Relaxed point defects in Ca2BeN2 (C2/m)

Each is one defect in a periodic cell, named by the atoms that it adds and removes. Nearby atoms may have rearranged, and its site needn't be the most stable one. Unless it was free, the lattice is the bulk crystal's, which may come from another functional.

Be in place of one N atom (Be17Ca32N31, charge +2, atomic moments summing to 0.5 μB), loosely relaxed in r2SCAN:
80
Lattice="-10.6784 0 1.0554 -1.7303 0 -11.2319 4.474 -9.4971 -6.1436" pbc="T T T"
N -1.046 -7.199 -14.704
Ca -6.451 -7.084 -13.84
Ca -3.184 -7.121 -13.736
N -3.234 -4.79 -13.403
Ca -8.471 -4.694 -13.247
N -8.544 -7.074 -12.901
Ca 0.311 -6.979 -12.566
N -0.559 -4.745 -12.056
Be -2.338 -4.764 -12.043
Ca -5.132 -4.706 -12.035
Be -7.656 -7.082 -11.529
N -5.916 -7.064 -11.508
Ca -10.495 -2.444 -11.493
Be -7.644 -2.358 -11.523
N -5.89 -2.275 -11.536
Be -1.071 -4.788 -10.468
N -2.844 -4.742 -10.459
N -2.797 -0.002 -10.546
N -8.197 -7.097 -9.938
Be -6.444 -7.066 -9.92
Ca -3.714 -7.078 -9.941
Ca -3.595 -2.413 -9.918
N -8.181 -2.314 -9.944
Be -6.41 -2.285 -9.93
Ca -8.955 -4.754 -9.412
Be -11.741 -0.004 -9.441
Ca -9.005 -0.002 -9.321
N -0.169 -4.841 -9.109
Ca -0.25 -7.217 -8.787
Ca -0.246 -2.42 -8.75
N -5.519 -2.302 -8.559
N -5.556 -7.076 -8.55
Ca -2.265 -4.812 -8.157
Ca -5.612 -4.713 -8.233
Ca -2.363 -0.004 -8.196
Ca -5.69 -0.002 -8.07
N -10.915 -0.004 -8.046
N -2.343 -7.202 -7.804
N -2.339 -2.43 -7.812
Ca -7.645 -7.087 -7.588
Ca -7.657 -2.382 -7.593
N -7.708 -4.714 -7.259
N -7.845 -0.003 -7.138
Ca 1.071 -4.798 -6.948
N 0.315 -7.231 -6.448
Ca -4.289 -7.062 -6.405
Be -1.439 -7.147 -6.437
Ca -4.16 -2.524 -6.419
Be -1.451 -2.421 -6.44
N 0.29 -2.44 -6.418
N -5.031 -4.76 -5.913
Be -6.812 -4.739 -5.899
Ca -9.845 -0.002 -5.846
Be -7.265 -0.001 -5.706
Be -4.944 0 -5.227
N -1.976 -7.189 -4.857
Be -0.205 -7.217 -4.842
Ca 2.608 -7.088 -4.83
N -1.992 -2.407 -4.849
Be -0.24 -2.436 -4.83
N -7.317 -4.759 -4.317
Be -5.543 -4.716 -4.325
Ca -2.75 -4.749 -4.321
Ca -2.458 -0.004 -4.345
N -7.889 -0.003 -4.151
Be -6.373 -0.002 -3.893
Ca -8.19 -2.426 -3.796
N -4.826 -0.005 -3.674
N 0.648 -2.424 -3.459
Ca 0.593 -4.787 -3.145
N -4.643 -4.664 -2.966
Ca -4.723 -2.288 -2.644
Ca -1.441 -2.415 -2.495
Ca -10.005 -0.001 -2.184
N -1.494 -0.002 -2.207
N -6.817 -2.303 -1.659
Ca -7.026 -0.005 -1.337
Be -0.52 -0.002 -0.889
Ca -3.171 -0.005 -0.52
N -9.418 -0.003 0.175

Be in place of one N atom (Be17Ca32N31, charge +4, atomic moments summing to 0.4 μB), loosely relaxed in r2SCAN:
80
Lattice="-10.6784 0 1.0554 -1.7303 0 -11.2319 4.474 -9.4971 -6.1436" pbc="T T T"
N 1.64 -9.496 -16.701
N -1.248 -7.928 -14.441
Ca -6.508 -7.084 -13.893
Ca -3.299 -7.154 -13.539
N -3.212 -4.766 -13.364
Ca -8.49 -4.734 -13.148
N -8.639 -7.102 -12.896
Ca 0.232 -7.15 -12.492
Ca -5.113 -4.775 -11.988
Be -2.324 -4.761 -12.003
N -0.566 -4.837 -12.022
N -5.917 -7.103 -11.582
Be -7.69 -7.117 -11.546
Ca -10.47 -2.436 -11.458
Be -7.664 -2.363 -11.333
N -5.878 -2.144 -11.238
Be -1.072 -4.82 -10.414
N -2.848 -4.736 -10.41
Be -1.242 -9.496 -10.197
N -8.17 -7.14 -9.96
Be -6.385 -7.074 -9.983
Ca -3.575 -2.465 -9.946
Ca -3.564 -7.067 -9.847
N -8.224 -2.374 -9.756
Ca -5.116 0 -9.845
Be -6.551 -2.105 -9.68
Ca -8.965 -4.763 -9.379
Be -11.754 -0.002 -9.43
Ca -9.04 -0.001 -9.397
N -0.099 -9.495 -9.175
N -0.18 -4.812 -9.05
Ca -0.305 -2.416 -8.802
Ca -0.22 -7.108 -8.604
N -5.48 -7.01 -8.604
N -5.721 -1.572 -8.299
Ca -5.613 -4.664 -8.192
Ca -2.397 -0.002 -8.18
Ca -2.284 -4.768 -8.055
N -10.924 -0.002 -8.033
N -2.437 -2.398 -7.805
Ca -7.54 -7.09 -7.659
Be -6.303 -0.001 -7.667
N -2.302 -7.125 -7.632
Ca -7.774 -2.346 -7.4
N -7.686 -4.733 -7.224
Ca 1.094 -4.719 -6.898
N -7.793 -0.002 -6.94
Be -1.486 -2.382 -6.456
N 0.287 -2.395 -6.492
Ca -4.268 -7.065 -6.37
Ca -4.243 -2.346 -6.339
Be -1.459 -7.137 -6.242
N 0.327 -7.357 -6.148
Be -6.796 -4.738 -5.863
N -5.038 -4.663 -5.884
Ca -9.929 -0.002 -5.886
Be -7.27 -0.002 -5.521
Ca 2.632 -7.029 -4.856
N -1.966 -2.363 -4.87
Be -0.182 -2.427 -4.892
N -2.02 -7.125 -4.665
Be -0.346 -7.393 -4.588
N -7.32 -4.76 -4.271
Be -5.544 -4.68 -4.275
Ca -2.757 -4.738 -4.286
Ca -2.538 -0.006 -4.339
N -7.334 -0.001 -3.989
Ca -8.042 -2.431 -3.703
N 0.721 -2.49 -3.513
Ca 0.594 -4.837 -3.099
N -4.654 -4.686 -2.909
Ca -1.342 -2.408 -2.565
Ca -4.689 -2.387 -2.466
N -1.328 0 -2.299
Ca -9.876 -0.001 -2.14
Ca -6.681 -0.002 -1.661
N -6.774 -2.376 -1.492
Ca -3.238 -0.004 -1.146
Be -0.483 0 -0.903
N -9.422 -0.002 0.234

Be in place of one N atom (Be17Ca32N31, charge -2, atomic moments summing to 0.5 μB), loosely relaxed in r2SCAN:
80
Lattice="-10.6784 0 1.0554 -1.7303 0 -11.2319 4.474 -9.4971 -6.1436" pbc="T T T"
N 1.572 -9.496 -16.629
N -1.018 -7.082 -14.739
Ca -1.295 -9.496 -14.521
Ca -6.408 -7.132 -13.818
Ca -3.058 -7.144 -13.637
N -3.223 -4.762 -13.405
N -3.397 -9.495 -13.283
Ca -8.486 -4.742 -13.265
N -8.497 -7.063 -12.903
Ca 0.3 -6.97 -12.586
N -0.564 -4.659 -12.063
Ca -5.115 -4.726 -12.033
Be -2.328 -4.723 -12.046
Be -2.611 -9.494 -11.843
Be -7.64 -7.072 -11.521
N -5.878 -7.078 -11.498
Ca -10.489 -2.372 -11.488
Be -7.675 -2.382 -11.489
N -5.912 -2.403 -11.52
N -2.841 -4.715 -10.47
Be -1.064 -4.727 -10.478
Ca -3.631 -7.146 -9.952
Be -6.414 -7.089 -9.918
N -8.16 -7.039 -9.93
Be -6.411 -2.401 -9.925
Ca -3.608 -2.374 -9.948
N -8.172 -2.317 -9.88
Ca -8.939 -4.698 -9.397
Be -11.822 0.001 -9.388
Ca -9.023 -0.001 -9.329
N -0.166 -4.757 -9.122
Ca -0.319 -7.147 -8.801
Ca -0.199 -2.365 -8.733
N -5.539 -7.128 -8.552
N -5.49 -2.419 -8.593
Ca -5.581 -4.777 -8.23
Ca -2.277 -4.754 -8.176
Ca -2.413 -0.001 -8.087
N -10.941 0.001 -8.028
N -2.29 -2.432 -7.817
N -2.392 -7.089 -7.742
Ca -7.656 -7.113 -7.622
Ca -7.526 -2.355 -7.488
N -7.696 -4.736 -7.262
Ca 1.091 -4.773 -6.945
Ca -4.282 -7.128 -6.399
Be -1.471 -7.118 -6.406
N 0.294 -7.103 -6.436
Ca -4.169 -2.529 -6.44
Be -1.433 -2.424 -6.437
N 0.33 -2.417 -6.412
Be -6.802 -4.778 -5.904
N -5.039 -4.842 -5.921
Be -4.957 -0.003 -5.91
Ca -9.751 0 -5.811
Ca 2.597 -7.122 -4.859
N -1.968 -7.181 -4.798
Be -0.207 -7.099 -4.842
N -1.955 -2.467 -4.846
Be -0.206 -2.415 -4.834
N -7.319 -4.783 -4.329
Be -5.539 -4.77 -4.336
Ca -2.737 -4.802 -4.31
Ca -2.813 -0.001 -4.248
N -7.641 0.001 -4.069
Be -5.866 -0.007 -4.08
Ca -8.102 -2.351 -3.808
N 0.667 -2.375 -3.465
Ca 0.622 -4.723 -3.141
N -4.642 -4.742 -2.979
N -4.825 -0.003 -2.799
Ca -4.792 -2.351 -2.651
Ca -1.451 -2.389 -2.537
N -1.534 -0.002 -2.19
Ca -10.05 -0.002 -2.118
Ca -6.891 0.001 -1.768
N -6.865 -2.407 -1.594
Ca -3.432 -0.001 -0.779
Be -0.633 -0.003 -0.829
N -9.538 -0.003 0.244
